Relaxed point defects in K2Os2O9 (P21)

Each is one defect in a periodic cell, named by the atoms that it adds and removes. Nearby atoms may have rearranged, and its site needn't be the most stable one. Unless it was free, the lattice is the bulk crystal's, which may come from another functional.

One O vacancy (K16O71Os16, net moment 1.9 μB), relaxed in r2SCAN:
103
Lattice="-0.1677 0 11.3631 -11.4898 0 16.7358 -0.3354 -12.8456 22.7262" pbc="T T T"
K -1.45 -1.493 7.203
O -3.307 -0.299 8.988
O -0.667 -1.105 9.793
Os -4.349 -1.26 9.989
O -5.926 -0.67 10.376
O -3.712 -2.388 11.128
O -0.961 -3.623 11.238
K -1.631 -1.242 12.743
O -4.208 -2.324 14.345
O -1.445 -3.724 14.431
O -3.418 -0.008 15.045
O -0.646 -6.019 15.214
O -6.274 -1.212 15.325
O -3.478 -4.795 15.515
Os -4.557 -1.19 15.627
Os -1.755 -4.803 15.772
O -6.567 -3.692 16.887
O -1.119 -3.799 17.041
O -3.959 -2.108 16.967
O -2.282 -6.14 17.121
K -7.066 -1.299 18.249
Os -1.495 -7.622 18.256
K -4.353 -4.807 18.435
O -0.828 -8.803 19.364
O -2.554 -6.912 19.432
O -10.501 -2.161 19.648
O -4.957 -2.373 20.097
O -2.198 -3.772 20.173
O -7.465 -3.245 20.215
O -8.73 -0.22 20.51
O -6.243 -5.529 20.607
Os -10.059 -1.202 21.009
K -4.533 -7.834 21.122
Os -7.561 -4.622 21.273
Os -1.603 -4.812 21.449
O -11.445 -0.402 21.663
O -3.175 -5.475 21.811
O -9.485 -2.195 22.296
O -7.9 -6.307 22.424
O -2.141 -8.552 22.613
O -0.947 -6.245 22.653
O -7.146 -3.849 22.78
O -5.759 -7.003 23.489
Os -7.398 -7.534 23.816
K -9.988 -4.564 23.856
Os -1.621 -7.624 23.974
K -4.6 -4.529 24.076
O -2.638 -11.226 24.167
K -7.588 -1.409 24.215
O -2.749 -6.394 24.432
O -8.622 -6.71 24.763
O -4.67 -10.167 25.218
O -6.89 -8.485 25.196
O -2.058 -8.713 25.256
O -10.186 -2.069 25.297
O -7.943 -3.642 25.898
O -6.255 -5.551 26.008
Os -10.421 -1.1 26.744
K -1.805 -10.897 26.839
K -4.536 -7.644 26.823
Os -7.377 -4.779 27.077
O -8.914 -5.437 27.51
O -9.753 -2.168 27.923
O -5.01 -10.046 28.335
O -6.627 -6.261 28.287
O -7.707 -8.704 28.426
O -2.346 -8.712 28.465
O -3.056 -11.979 29.142
Os -4.575 -11.221 29.512
Os -7.152 -7.578 29.61
O -11.244 -7.629 29.714
K -10.592 -4.714 29.743
O -5.417 -7.563 29.866
O -8.422 -6.452 30.015
O -5.907 -11.812 30.469
O -3.953 -10.186 30.766
O -7.388 -8.517 31.083
K -9.886 -7.723 32.224
O -9.423 -4.896 32.333
K -7.41 -10.889 32.517
K -1.953 -11.152 32.735
O -10.866 -10.036 33.799
O -4.994 -10.231 33.909
O -3.999 -12.709 34.089
O -8.138 -8.861 34.206
O -11.463 -6.94 34.527
O -9.081 -11.925 34.68
Os -4.536 -11.245 35.238
Os -10.345 -10.868 35.222
O -5.878 -12.287 35.68
O -9.703 -9.932 36.516
O -11.763 -5.405 37.219
O -9.45 -12.724 37.608
K -7.225 -10.967 37.983
K -10.423 -7.736 38.159
O -11.11 -12.681 39.514
O -5.478 -12.635 39.623
O -11.071 -10.135 39.644
O -8.831 -11.87 40.317
Os -10.391 -11.269 40.755
O -11.439 -12.128 41.861
O -9.851 -10.144 41.968
O -11.872 -11.75 47.185
